Relaxed structures from a DFT study of these cases:
- a layer of atomic O on the Ni/Si-terminated NiSi(111) surface; axes b < a < c, 10.4 O atoms/nm²
- subsurface interstitial O under the Ni/Si-terminated NiSi(111) surface; axes b < a < c
- inward diffusion of O at the Ni/Si-terminated NiSi(111) surface; axes b < a < c
- outward diffusion of O at the Ni/Si-terminated NiSi(111) surface; axes b < a < c
- the transition state for diffusion of O into the Ni/Si-terminated NiSi(111) surface; axes b < a < c

They can include metastable forms, forms that only their symmetry keeps from distorting, and reference structures, such as a clean host or a free molecule. Many lattices were held, and may come from another functional. Learned potentials proposed many of the starting structures, and made any amorphous part.

A slab (36 Ni, 8 O and 40 Si atoms), relaxed in rev-vdW-DF2 with the first 26 atoms held:
84
Lattice="10.154 0 0 -0.47 7.5943 0 0 0 24.3" pbc="T T F"
Si 8.977 0.833 5.5
Si 3.665 4.63 5.5
Ni 1.128 0.699 5.714
Ni 5.97 4.496 5.714
Si 5.958 2.223 5.849
Si 0.646 6.02 5.849
Si 3.379 1.497 5.925
Si 8.221 5.294 5.925
Ni 8.209 3.022 6.06
Ni 2.897 6.819 6.06
Si 0.36 2.887 6.274
Si 5.202 6.684 6.274
Ni 7.278 0.711 7.01
Ni 1.966 4.508 7.01
Ni 4.285 3.147 7.279
Ni 9.127 6.944 7.279
Si 1.049 0.97 8.015
Si 5.891 4.768 8.015
Ni 3.354 0.836 8.229
Ni 8.196 4.633 8.229
Si 5.605 1.635 8.44
Si 8.184 2.361 8.365
Si 0.293 5.432 8.44
Si 2.872 6.158 8.365
Ni 0.281 3.159 8.575
Ni 5.123 6.956 8.575
Si 2.585 3.022 8.754
Si 7.432 6.832 8.802
Ni 9.506 0.863 9.561
Ni 4.199 4.652 9.551
Ni 6.506 3.286 9.804
Ni 1.189 7.098 9.807
Si 3.255 1.137 10.515
Si 8.089 4.941 10.529
Ni 5.572 0.999 10.737
Ni 0.252 4.817 10.735
Si 0.208 2.549 10.899
Si 5.079 6.322 10.882
Si 7.815 1.775 11.009
Ni 2.469 3.314 11.045
Si 2.504 5.577 10.977
Ni 7.331 7.106 11.159
Si 4.792 3.167 11.301
Si 9.633 6.98 11.315
Ni 1.532 1.043 12.023
Ni 6.392 4.818 12.042
Ni 8.718 3.469 12.294
Ni 3.395 7.26 12.273
Si 5.449 1.231 13.071
Si 0.136 5.11 13.071
Si 2.431 2.72 13.335
Ni 2.491 4.971 13.291
Ni 7.758 1.116 13.374
Si 4.713 5.733 13.443
Si 9.982 1.921 13.546
Ni 4.694 3.403 13.551
Si 7.201 6.451 13.587
Ni 9.456 7.242 13.57
Si 1.645 7.159 13.728
Si 7.01 3.32 13.751
Ni 3.693 1.2 14.514
Ni 8.562 4.933 14.565
Ni 0.705 3.673 14.814
Ni 5.41 7.33 14.954
Ni 4.289 4.928 15.477
Si 7.116 1.554 15.623
Si 2.049 5.444 15.59
Si 2.163 2.348 15.833
Ni 6.43 3.743 15.846
Ni 1.843 0.086 15.852
Ni 0.032 1.483 15.921
Si 9.089 3.568 16.275
Si 4.699 2.393 16.351
Si 8.906 6.033 16.607
O 8.403 2.046 16.704
O 3.276 3.295 16.744
Si 6.117 5.765 16.81
O -0.243 7.303 16.768
O 2.613 6.439 16.937
Si 4.107 7.262 16.9
O 7.495 6.552 17.276
O 4.524 1.192 17.538
O 9.335 4.651 17.511
O 5.016 6.322 17.935

A slab (36 Ni, 8 O and 40 Si atoms), relaxed in rev-vdW-DF2 with the first 26 atoms held:
84
Lattice="10.154 0 0 -0.47 7.5943 0 0 0 24.3" pbc="T T F"
Si 8.977 0.833 5.5
Si 3.665 4.63 5.5
Ni 1.128 0.699 5.714
Ni 5.97 4.496 5.714
Si 5.958 2.223 5.849
Si 0.646 6.02 5.849
Si 3.379 1.497 5.925
Si 8.221 5.294 5.925
Ni 8.209 3.022 6.06
Ni 2.897 6.819 6.06
Si 0.36 2.887 6.274
Si 5.202 6.684 6.274
Ni 7.278 0.711 7.01
Ni 1.966 4.508 7.01
Ni 4.285 3.147 7.279
Ni 9.127 6.944 7.279
Si 1.049 0.97 8.015
Si 5.891 4.768 8.015
Ni 3.354 0.836 8.229
Ni 8.196 4.633 8.229
Si 5.605 1.635 8.44
Si 8.184 2.361 8.365
Si 0.293 5.432 8.44
Si 2.872 6.158 8.365
Ni 0.281 3.159 8.575
Ni 5.123 6.956 8.575
Si 2.591 3.03 8.778
Si 7.433 6.827 8.778
Ni 9.513 0.866 9.562
Ni 4.201 4.664 9.562
Ni 6.502 3.293 9.807
Ni 1.19 7.09 9.807
Si 3.258 1.139 10.516
Si 8.1 4.936 10.516
Ni 5.571 1.009 10.759
Ni 0.259 4.806 10.759
Si 0.236 2.539 10.893
Si 5.078 6.336 10.893
Si 7.816 1.781 10.986
Si 2.504 5.578 10.986
Ni 2.495 3.311 11.089
Ni 7.337 7.108 11.089
Si 4.795 3.173 11.315
Si 9.638 6.97 11.315
Ni 1.55 1.025 12.025
Ni 6.392 4.822 12.025
Ni 8.714 3.475 12.294
Ni 3.403 7.273 12.294
Si 5.426 1.29 13.106
Si 0.113 5.087 13.106
Ni 7.803 1.123 13.3
Ni 2.491 4.92 13.3
Si 10.009 1.907 13.446
Si 2.433 2.671 13.421
Si 4.697 5.704 13.446
Si 7.275 6.468 13.421
Ni 4.656 3.424 13.577
Ni 9.498 7.221 13.577
Si 6.981 3.288 13.719
Si 1.669 7.085 13.719
Ni 3.678 1.183 14.698
Ni 8.52 4.98 14.698
Ni 0.623 3.613 14.845
Ni 5.465 7.41 14.844
Ni 9.92 1.226 15.627
Si 7.319 1.458 15.634
Ni 4.608 5.024 15.627
Si 2.007 5.255 15.634
Ni 6.645 3.653 15.833
Ni 1.333 7.45 15.833
Si 1.849 2.135 15.907
Si 6.692 5.932 15.907
Si 9.054 3.449 16.36
Si 3.742 7.246 16.36
O 8.469 1.918 16.904
Si 4.168 2.142 16.851
O 3.157 5.716 16.904
Si 9.01 5.939 16.851
O 5.163 3.406 16.962
O -0.149 7.203 16.962
O 2.641 2.637 17.301
O 7.482 6.434 17.301
O 4.507 0.7 17.639
O 9.349 4.497 17.639

A slab (36 Ni, 8 O and 40 Si atoms), relaxed in rev-vdW-DF2 with the first 26 atoms held:
84
Lattice="10.154 0 0 -0.47 7.5943 0 0 0 24.3" pbc="T T F"
Si 8.977 0.833 5.5
Si 3.665 4.63 5.5
Ni 1.128 0.699 5.714
Ni 5.97 4.496 5.714
Si 5.958 2.223 5.849
Si 0.646 6.02 5.849
Si 3.379 1.497 5.925
Si 8.221 5.294 5.925
Ni 8.209 3.022 6.06
Ni 2.897 6.819 6.06
Si 0.36 2.887 6.274
Si 5.202 6.684 6.274
Ni 7.278 0.711 7.01
Ni 1.966 4.508 7.01
Ni 4.285 3.147 7.279
Ni 9.127 6.944 7.279
Si 1.049 0.97 8.015
Si 5.891 4.768 8.015
Ni 3.354 0.836 8.229
Ni 8.196 4.633 8.229
Si 5.605 1.635 8.44
Si 8.184 2.361 8.365
Si 0.293 5.432 8.44
Si 2.872 6.158 8.365
Ni 0.281 3.159 8.575
Ni 5.123 6.956 8.575
Si 2.588 3.031 8.779
Si 7.43 6.828 8.779
Ni 9.509 0.849 9.559
Ni 4.197 4.646 9.559
Ni 6.512 3.293 9.818
Ni 1.2 7.09 9.818
Si 3.255 1.149 10.521
Si 8.097 4.946 10.521
Ni 5.566 1.01 10.718
Ni 0.254 4.807 10.718
Si 0.225 2.538 10.868
Si 5.067 6.335 10.869
Si 7.806 1.757 11.011
Si 2.494 5.554 11.011
Ni 2.482 3.304 11.109
Ni 7.324 7.101 11.108
Si 4.795 3.174 11.34
Si 9.637 6.971 11.34
Ni 1.545 1.032 12.029
Ni 6.387 4.83 12.029
Ni 8.69 3.454 12.253
Ni 3.378 7.251 12.253
Si 5.47 1.284 13.037
Si 0.158 5.081 13.037
Ni 7.811 1.162 13.404
Si 10.027 1.97 13.398
Ni 2.5 4.959 13.405
Si 4.715 5.768 13.399
Si 2.386 2.683 13.504
Si 7.228 6.48 13.503
Ni 4.675 3.422 13.622
Ni 9.517 7.219 13.621
Si 6.995 3.396 13.798
Si 1.683 7.193 13.797
Ni 3.71 1.169 14.459
Ni 8.552 4.967 14.458
Ni 0.632 3.639 14.811
Ni 5.475 7.437 14.811
Ni 9.731 1.295 15.465
Ni 4.42 5.092 15.467
Si 7.319 1.676 15.646
Si 2.005 5.473 15.645
Ni 1.527 0.028 15.918
Ni 6.369 3.825 15.919
Si 4.304 2.653 16.226
Si 9.147 6.45 16.226
Si 1.461 2.206 16.666
Si 9.457 3.623 16.734
Si 6.304 6.003 16.667
Si 4.147 7.421 16.734
O 7.98 2.74 16.881
O 2.823 3.169 16.892
O 2.672 6.534 16.879
O 7.667 6.966 16.893
O 4.488 1.361 17.324
O 9.329 5.158 17.324
O 0.357 2.829 17.765
O 5.2 6.627 17.766

A slab (36 Ni, 8 O and 40 Si atoms), relaxed in rev-vdW-DF2 with the first 26 atoms held:
84
Lattice="10.154 0 0 -0.47 7.5943 0 0 0 24.3" pbc="T T F"
Si 8.977 0.833 5.5
Si 3.665 4.63 5.5
Ni 1.128 0.699 5.714
Ni 5.97 4.496 5.714
Si 5.958 2.223 5.849
Si 0.646 6.02 5.849
Si 3.379 1.497 5.925
Si 8.221 5.294 5.925
Ni 8.209 3.022 6.06
Ni 2.897 6.819 6.06
Si 0.36 2.887 6.274
Si 5.202 6.684 6.274
Ni 7.278 0.711 7.01
Ni 1.966 4.508 7.01
Ni 4.285 3.147 7.279
Ni 9.127 6.944 7.279
Si 1.049 0.97 8.015
Si 5.891 4.768 8.015
Ni 3.354 0.836 8.229
Ni 8.196 4.633 8.229
Si 5.605 1.635 8.44
Si 8.184 2.361 8.365
Si 0.293 5.432 8.44
Si 2.872 6.158 8.365
Ni 0.281 3.159 8.575
Ni 5.123 6.956 8.575
Si 2.591 3.031 8.762
Si 7.425 6.814 8.772
Ni 9.485 0.862 9.529
Ni 4.201 4.668 9.563
Ni 6.507 3.284 9.813
Ni 1.2 7.115 9.781
Si 8.101 4.899 10.538
Si 3.25 1.139 10.55
Ni 0.251 4.782 10.677
Ni 5.566 1.01 10.78
Si 0.194 2.512 10.897
Si 5.075 6.34 10.894
Si 2.498 5.614 10.966
Si 7.801 1.768 11.069
Ni 2.454 3.34 11.051
Ni 7.318 7.104 11.082
Si 9.622 6.971 11.228
Si 4.782 3.174 11.308
Ni 6.407 4.81 12.04
Ni 1.539 1.041 12.066
Ni 8.717 3.408 12.374
Ni 3.373 7.285 12.35
Si 0.1 5.17 12.937
Si 5.45 1.269 13.148
Si 2.321 2.803 13.338
Ni 2.435 5.036 13.251
Si 4.761 5.722 13.373
Si 7.189 6.536 13.473
Ni 9.413 7.221 13.453
Ni 7.796 1.258 13.626
Si 10.018 1.892 13.578
Ni 4.653 3.435 13.588
Si 6.956 3.372 13.88
Si 1.57 7.198 13.855
Ni 8.462 4.964 14.433
Ni 3.517 1.341 14.536
Ni 0.573 3.749 14.632
Ni 5.712 7.521 14.935
Ni 3.54 6.524 15.009
Ni 5.798 4.875 15.272
Ni 10.033 0.602 15.595
Si 2.098 5.047 15.711
Si 1.773 2.298 15.869
Si 4.406 3.128 15.902
Si -0.192 5.749 15.992
Si 7.889 1.215 16.114
Ni 1.608 7.311 16.185
Si 4.562 0.406 16.646
O 2.855 3.67 16.584
Si 7.918 4.306 16.59
O 7.804 2.691 16.886
O 1.111 1.352 17.035
Si 6.181 6.669 17.045
O 4.787 2.017 17.095
O 9.225 5.03 17.34
O 7.932 0.084 17.385
O 6.594 5.073 17.35
O 4.823 7.115 17.893

A slab (36 Ni, 8 O and 40 Si atoms), relaxed in rev-vdW-DF2 with the first 26 atoms held:
84
Lattice="10.154 0 0 -0.47 7.5943 0 0 0 24.3" pbc="T T F"
Si 8.977 0.833 5.5
Si 3.665 4.63 5.5
Ni 1.128 0.699 5.714
Ni 5.97 4.496 5.714
Si 5.958 2.223 5.849
Si 0.646 6.02 5.849
Si 3.379 1.497 5.925
Si 8.221 5.294 5.925
Ni 8.209 3.022 6.06
Ni 2.897 6.819 6.06
Si 0.36 2.887 6.274
Si 5.202 6.684 6.274
Ni 7.278 0.711 7.01
Ni 1.966 4.508 7.01
Ni 4.285 3.147 7.279
Ni 9.127 6.944 7.279
Si 1.049 0.97 8.015
Si 5.891 4.768 8.015
Ni 3.354 0.836 8.229
Ni 8.196 4.633 8.229
Si 5.605 1.635 8.44
Si 8.184 2.361 8.365
Si 0.293 5.432 8.44
Si 2.872 6.158 8.365
Ni 0.281 3.159 8.575
Ni 5.123 6.956 8.575
Si 2.588 3.028 8.777
Si 7.426 6.822 8.789
Ni 9.505 0.854 9.539
Ni 4.193 4.659 9.549
Ni 6.493 3.298 9.812
Ni 1.199 7.088 9.792
Si 3.251 1.142 10.52
Si 8.066 4.928 10.548
Ni 5.554 1.007 10.737
Ni 0.249 4.796 10.726
Si 0.219 2.536 10.863
Si 5.051 6.325 10.92
Si 7.812 1.772 10.972
Si 2.493 5.56 10.985
Ni 2.478 3.302 11.094
Ni 7.303 7.1 11.123
Si 4.786 3.209 11.331
Si 9.616 6.943 11.252
Ni 1.514 1.01 11.984
Ni 6.373 4.859 12.11
Ni 8.715 3.448 12.289
Ni 3.347 7.238 12.293
Si 5.388 1.319 13.02
Si 0.1 5.079 13.078
Ni 7.736 1.176 13.29
Ni 2.449 4.916 13.287
Si 9.973 1.873 13.394
Si 2.383 2.648 13.438
Ni 9.43 7.214 13.459
Ni 4.622 3.445 13.604
Si 4.651 5.787 13.61
Si 7.186 6.505 13.603
Si 6.996 3.34 13.742
Si 1.581 7.195 13.774
Ni 3.712 1.146 14.537
Ni 8.483 4.939 14.524
Ni 0.584 3.51 14.786
Ni 5.543 7.584 14.792
Si 1.755 5.351 15.437
Ni 10.018 1.086 15.506
Si 7.209 1.741 15.649
Ni 3.962 4.806 15.57
Ni 6.325 3.884 15.748
Ni 1.48 7.561 16.029
Si 4.648 2.538 16.281
Si 1.796 2.266 16.437
Si 5.902 6.037 16.403
Si 4.225 0.014 16.526
Si 8.634 5.918 16.608
O -0.408 7.137 16.64
O 8.478 2.057 16.73
O 3.163 3.215 16.79
Si 9.632 3.308 16.79
O 4.419 6.237 17.27
O 7.226 6.475 17.318
O 4.724 1.314 17.457
O 9.099 4.644 17.578
O 0.742 2.684 17.686

A slab (36 Ni, 8 O and 40 Si atoms), relaxed in rev-vdW-DF2 with the first 26 atoms held:
84
Lattice="10.154 0 0 -0.47 7.5943 0 0 0 24.3" pbc="T T F"
Si 8.977 0.833 5.5
Si 3.665 4.63 5.5
Ni 1.128 0.699 5.714
Ni 5.97 4.496 5.714
Si 5.958 2.223 5.849
Si 0.646 6.02 5.849
Si 3.379 1.497 5.925
Si 8.221 5.294 5.925
Ni 8.209 3.022 6.06
Ni 2.897 6.819 6.06
Si 0.36 2.887 6.274
Si 5.202 6.684 6.274
Ni 7.278 0.711 7.01
Ni 1.966 4.508 7.01
Ni 4.285 3.147 7.279
Ni 9.127 6.944 7.279
Si 1.049 0.97 8.015
Si 5.891 4.768 8.015
Ni 3.354 0.836 8.229
Ni 8.196 4.633 8.229
Si 5.605 1.635 8.44
Si 8.184 2.361 8.365
Si 0.293 5.432 8.44
Si 2.872 6.158 8.365
Ni 0.281 3.159 8.575
Ni 5.123 6.956 8.575
Si 2.588 3.03 8.766
Si 7.433 6.827 8.789
Ni 9.511 0.859 9.549
Ni 4.191 4.664 9.568
Ni 6.515 3.299 9.809
Ni 1.203 7.086 9.81
Si 3.262 1.14 10.509
Si 8.094 4.93 10.539
Ni 5.575 1.017 10.731
Ni 0.261 4.802 10.731
Si 0.237 2.534 10.87
Si 5.058 6.344 10.891
Si 7.827 1.777 11
Si 2.476 5.564 11.047
Ni 2.498 3.312 11.072
Ni 7.318 7.1 11.123
Si 4.808 3.19 11.321
Si 9.625 6.949 11.282
Ni 1.538 0.992 11.991
Ni 6.392 4.842 12.068
Ni 8.749 3.462 12.314
Ni 3.319 7.274 12.294
Si 5.419 1.286 13.031
Si 0.175 5.122 13.076
Ni 7.734 1.133 13.331
Si 2.415 2.687 13.332
Si 9.967 1.822 13.382
Si 4.7 5.814 13.379
Ni 9.463 7.199 13.523
Ni 4.662 3.451 13.604
Ni 2.483 4.994 13.552
Si 7.231 6.464 13.609
Si 7.01 3.348 13.75
Si 1.62 7.176 13.877
Ni 3.708 1.189 14.543
Ni 8.577 4.943 14.567
Ni 0.588 3.518 14.672
Ni 5.515 7.472 14.839
Ni 4.412 5.156 15.454
Ni 10.049 1.193 15.592
Si 7.086 1.688 15.62
Si 1.918 1.997 15.727
Ni 6.475 3.97 15.79
Si 2.158 4.687 15.877
Si 4.482 2.941 16.151
Ni 1.77 7.475 16.22
Si 9.139 3.514 16.253
Si 4.508 0.283 16.636
O -0.283 7.195 16.649
O 8.347 2.074 16.721
O 2.737 3.207 16.715
Si 8.826 5.967 16.679
Si 6 6.19 16.713
O 2.068 5.79 17.028
O 4.71 1.78 17.365
O 7.443 6.495 17.439
O 9.298 4.575 17.522
O 4.786 6.812 17.703

A slab (36 Ni, 8 O and 40 Si atoms), relaxed in rev-vdW-DF2 with the first 26 atoms held:
84
Lattice="10.154 0 0 -0.47 7.5943 0 0 0 24.3" pbc="T T F"
Si 8.977 0.833 5.5
Si 3.665 4.63 5.5
Ni 1.128 0.699 5.714
Ni 5.97 4.496 5.714
Si 5.958 2.223 5.849
Si 0.646 6.02 5.849
Si 3.379 1.497 5.925
Si 8.221 5.294 5.925
Ni 8.209 3.022 6.06
Ni 2.897 6.819 6.06
Si 0.36 2.887 6.274
Si 5.202 6.684 6.274
Ni 7.278 0.711 7.01
Ni 1.966 4.508 7.01
Ni 4.285 3.147 7.279
Ni 9.127 6.944 7.279
Si 1.049 0.97 8.015
Si 5.891 4.768 8.015
Ni 3.354 0.836 8.229
Ni 8.196 4.633 8.229
Si 5.605 1.635 8.44
Si 8.184 2.361 8.365
Si 0.293 5.432 8.44
Si 2.872 6.158 8.365
Ni 0.281 3.159 8.575
Ni 5.123 6.956 8.575
Si 2.588 3.025 8.755
Si 7.431 6.82 8.794
Ni 9.498 0.86 9.541
Ni 4.203 4.657 9.557
Ni 6.497 3.286 9.812
Ni 1.178 7.099 9.787
Si 3.253 1.133 10.516
Si 8.088 4.922 10.541
Ni 5.561 1.012 10.755
Ni 0.254 4.801 10.761
Si 0.216 2.525 10.888
Si 2.502 5.588 10.923
Si 5.069 6.334 10.898
Si 7.812 1.771 11
Ni 2.475 3.305 11.041
Ni 7.323 7.101 11.132
Si 4.779 3.186 11.345
Si 9.622 6.972 11.297
Ni 1.54 1.002 12.005
Ni 6.369 4.804 12.035
Ni 8.714 3.448 12.317
Ni 3.361 7.249 12.288
Si 5.471 1.312 13.057
Si 0.077 5.112 13.098
Ni 2.405 4.92 13.151
Si 2.473 2.656 13.332
Ni 7.796 1.163 13.387
Si 4.647 5.693 13.437
Si 10.018 1.891 13.456
Si 7.258 6.426 13.527
Ni 9.46 7.232 13.556
Ni 4.695 3.433 13.688
Si 7.038 3.369 13.812
Si 1.611 7.162 13.796
Ni 3.731 1.161 14.555
Ni 5.429 7.374 14.633
Ni 0.798 3.594 14.712
Ni 8.63 4.97 14.74
Si 2.22 5.302 15.439
Ni 4.512 5.129 15.635
Ni 0.104 1.208 15.677
Si 7.498 1.688 15.721
Si 2.137 2.209 15.875
Ni 6.575 3.898 15.902
Ni 1.656 7.462 16.081
O 7.078 0.181 16.287
Si 4.693 2.74 16.323
Si 9.499 3.597 16.35
Si 4.374 0 16.555
O 8.722 2.171 16.82
Si 6.325 6.153 16.829
O 3.118 3.179 16.863
Si 9.035 5.929 16.948
O -0.143 7.232 16.887
O 4.881 1.399 17.332
O 4.754 6.418 17.469
O 9.757 4.581 17.657
O 7.64 6.132 17.845

A slab (36 Ni, 8 O and 40 Si atoms), relaxed in rev-vdW-DF2 with the first 26 atoms held:
84
Lattice="10.154 0 0 -0.47 7.5943 0 0 0 24.3" pbc="T T F"
Si 8.977 0.833 5.5
Si 3.665 4.63 5.5
Ni 1.128 0.699 5.714
Ni 5.97 4.496 5.714
Si 5.958 2.223 5.849
Si 0.646 6.02 5.849
Si 3.379 1.497 5.925
Si 8.221 5.294 5.925
Ni 8.209 3.022 6.06
Ni 2.897 6.819 6.06
Si 0.36 2.887 6.274
Si 5.202 6.684 6.274
Ni 7.278 0.711 7.01
Ni 1.966 4.508 7.01
Ni 4.285 3.147 7.279
Ni 9.127 6.944 7.279
Si 1.049 0.97 8.015
Si 5.891 4.768 8.015
Ni 3.354 0.836 8.229
Ni 8.196 4.633 8.229
Si 5.605 1.635 8.44
Si 8.184 2.361 8.365
Si 0.293 5.432 8.44
Si 2.872 6.158 8.365
Ni 0.281 3.159 8.575
Ni 5.123 6.956 8.575
Si 2.587 3.022 8.769
Si 7.429 6.819 8.781
Ni 9.501 0.851 9.543
Ni 4.193 4.654 9.555
Ni 6.492 3.3 9.796
Ni 1.189 7.093 9.796
Si 3.253 1.136 10.521
Si 8.104 4.923 10.536
Ni 5.577 1.004 10.747
Ni 0.259 4.798 10.753
Si 7.826 1.789 10.941
Si 0.229 2.516 10.889
Si 5.077 6.332 10.873
Si 2.494 5.575 10.965
Ni 2.475 3.306 11.071
Ni 7.32 7.105 11.111
Si 4.792 3.162 11.314
Si 9.634 6.967 11.299
Ni 1.551 0.988 12.049
Ni 6.404 4.802 12.038
Ni 8.708 3.439 12.318
Ni 3.357 7.271 12.283
Si 5.436 1.279 13.08
Si 0.136 5.086 13.097
Ni 7.744 1.193 13.251
Ni 2.429 4.911 13.262
Si 4.663 5.696 13.281
Si 10.004 1.871 13.448
Si 2.453 2.664 13.375
Si 7.312 6.45 13.459
Ni 4.675 3.406 13.586
Ni 9.498 7.222 13.57
Si 1.647 7.102 13.833
Si 7.021 3.336 13.858
Ni 3.693 1.129 14.556
Ni 8.596 4.948 14.588
Ni 0.655 3.519 14.793
Ni 5.77 7.502 14.829
Ni 5.976 5.011 14.973
Ni 3.613 6.385 15.107
Si 7.916 1.145 15.576
Ni 0.061 1.173 15.704
Si 2.193 2.21 15.846
Si 2.054 4.989 15.782
Ni 1.602 7.362 16.105
Si 9.149 3.531 16.298
Si 4.994 0.768 16.461
Si 4.814 3.768 16.503
O 3.047 3.647 16.607
O 7.984 2.395 16.712
Si 8.838 5.982 16.699
O -0.199 7.203 16.821
Si 5.889 6.224 17.03
O 5.116 2.268 17.107
O 7.463 6.503 17.475
O 9.324 4.607 17.556
O 5.316 4.8 17.7
O 4.914 7.381 17.743

A slab (36 Ni, 8 O and 40 Si atoms), relaxed in rev-vdW-DF2 with the first 26 atoms held:
84
Lattice="10.154 0 0 -0.47 7.5943 0 0 0 24.3" pbc="T T F"
Si 8.977 0.833 5.5
Si 3.665 4.63 5.5
Ni 1.128 0.699 5.714
Ni 5.97 4.496 5.714
Si 5.958 2.223 5.849
Si 0.646 6.02 5.849
Si 3.379 1.497 5.925
Si 8.221 5.294 5.925
Ni 8.209 3.022 6.06
Ni 2.897 6.819 6.06
Si 0.36 2.887 6.274
Si 5.202 6.684 6.274
Ni 7.278 0.711 7.01
Ni 1.966 4.508 7.01
Ni 4.285 3.147 7.279
Ni 9.127 6.944 7.279
Si 1.049 0.97 8.015
Si 5.891 4.768 8.015
Ni 3.354 0.836 8.229
Ni 8.196 4.633 8.229
Si 5.605 1.635 8.44
Si 8.184 2.361 8.365
Si 0.293 5.432 8.44
Si 2.872 6.158 8.365
Ni 0.281 3.159 8.575
Ni 5.123 6.956 8.575
Si 2.583 3.022 8.759
Si 7.428 6.816 8.785
Ni 9.496 0.854 9.531
Ni 4.191 4.65 9.547
Ni 6.488 3.302 9.814
Ni 1.195 7.092 9.803
Si 3.246 1.151 10.517
Si 8.076 4.923 10.555
Ni 5.559 1.001 10.73
Ni 0.238 4.794 10.731
Si 7.815 1.785 10.944
Si 0.205 2.516 10.895
Si 5.091 6.31 10.888
Si 2.489 5.556 10.951
Ni 2.448 3.3 11.058
Ni 7.311 7.102 11.113
Si 4.784 3.186 11.332
Si 9.62 6.972 11.273
Ni 1.545 0.99 12.048
Ni 6.419 4.816 12.126
Ni 3.34 7.261 12.249
Ni 8.678 3.435 12.321
Si 5.414 1.293 13.053
Si 0.122 5.077 13.056
Ni 7.732 1.17 13.216
Ni 2.416 4.904 13.257
Si 4.608 5.699 13.303
Si 9.976 1.859 13.429
Si 2.42 2.676 13.381
Si 7.251 6.538 13.528
Ni 9.473 7.229 13.521
Ni 4.684 3.413 13.614
Si 1.614 7.098 13.802
Si 7.051 3.271 14.033
Ni 3.629 1.16 14.451
Ni 8.543 4.977 14.482
Ni 0.644 3.514 14.732
Ni 5.627 7.551 14.838
Ni 5.986 5.069 14.917
Ni 3.525 6.489 15.109
Si 7.727 1.354 15.568
Si 2.004 4.989 15.706
Ni 10.058 1.287 15.782
Si 2.185 2.121 16
Ni 1.352 7.182 16.012
Si 9.013 3.398 16.08
Si 4.774 3.822 16.405
O 3.012 3.714 16.508
Si 8.612 5.92 16.619
Si 4.47 0.88 16.706
O -0.411 7.134 16.732
O 5.229 2.349 16.951
Si 5.717 6.368 16.989
O 2.891 1.222 17.287
O 8.966 4.444 17.392
O 7.303 6.514 17.437
O 5.169 4.905 17.59
O 4.766 7.474 17.779

A slab (36 Ni, 8 O and 40 Si atoms), relaxed in rev-vdW-DF2 with the first 26 atoms held:
84
Lattice="10.154 0 0 -0.47 7.5943 0 0 0 24.3" pbc="T T F"
Si 8.977 0.833 5.5
Si 3.665 4.63 5.5
Ni 1.128 0.699 5.714
Ni 5.97 4.496 5.714
Si 5.958 2.223 5.849
Si 0.646 6.02 5.849
Si 3.379 1.497 5.925
Si 8.221 5.294 5.925
Ni 8.209 3.022 6.06
Ni 2.897 6.819 6.06
Si 0.36 2.887 6.274
Si 5.202 6.684 6.274
Ni 7.278 0.711 7.01
Ni 1.966 4.508 7.01
Ni 4.285 3.147 7.279
Ni 9.127 6.944 7.279
Si 1.049 0.97 8.015
Si 5.891 4.768 8.015
Ni 3.354 0.836 8.229
Ni 8.196 4.633 8.229
Si 5.605 1.635 8.44
Si 8.184 2.361 8.365
Si 0.293 5.432 8.44
Si 2.872 6.158 8.365
Ni 0.281 3.159 8.575
Ni 5.123 6.956 8.575
Si 2.585 3.019 8.767
Si 7.429 6.813 8.773
Ni 9.501 0.858 9.532
Ni 4.19 4.65 9.56
Ni 6.481 3.295 9.815
Ni 1.192 7.098 9.79
Si 3.257 1.15 10.516
Si 8.082 4.904 10.553
Ni 0.24 4.786 10.729
Ni 5.574 1.012 10.77
Si 7.83 1.795 10.936
Si 0.208 2.518 10.896
Si 5.081 6.324 10.878
Si 2.483 5.571 10.954
Ni 2.462 3.303 11.071
Ni 7.31 7.098 11.081
Si 9.621 6.968 11.263
Si 4.785 3.178 11.371
Ni 1.544 0.991 12.029
Ni 6.388 4.795 12.063
Ni 3.347 7.276 12.267
Ni 8.685 3.425 12.384
Si 0.133 5.113 13.036
Si 5.418 1.311 13.095
Ni 7.708 1.147 13.18
Ni 2.425 4.918 13.241
Si 4.629 5.696 13.28
Si 9.97 1.834 13.445
Si 2.445 2.673 13.359
Si 7.29 6.468 13.434
Ni 9.491 7.23 13.522
Ni 4.699 3.399 13.716
Si 1.617 7.102 13.805
Si 7.065 3.294 14.085
Ni 3.641 1.127 14.539
Ni 8.612 5.015 14.528
Ni 0.609 3.531 14.69
Ni 5.681 7.492 14.77
Ni 5.969 5.081 14.931
Ni 3.53 6.4 15.1
Si 7.912 1.016 15.516
Si 1.975 4.984 15.743
Si 2.098 2.178 15.812
Ni -0.038 1.263 15.93
O 7.489 2.701 15.851
Ni 1.45 7.341 16.07
Si 9.112 3.381 16.178
Si 4.703 3.686 16.39
Si 4.924 0.703 16.451
O 2.938 3.625 16.568
Si 8.75 5.86 16.694
O -0.266 7.071 16.86
Si 5.836 6.165 17.01
O 4.997 2.211 17.083
O 9.127 4.403 17.494
O 7.395 6.39 17.504
O 5.222 4.723 17.581
O 4.88 7.329 17.731
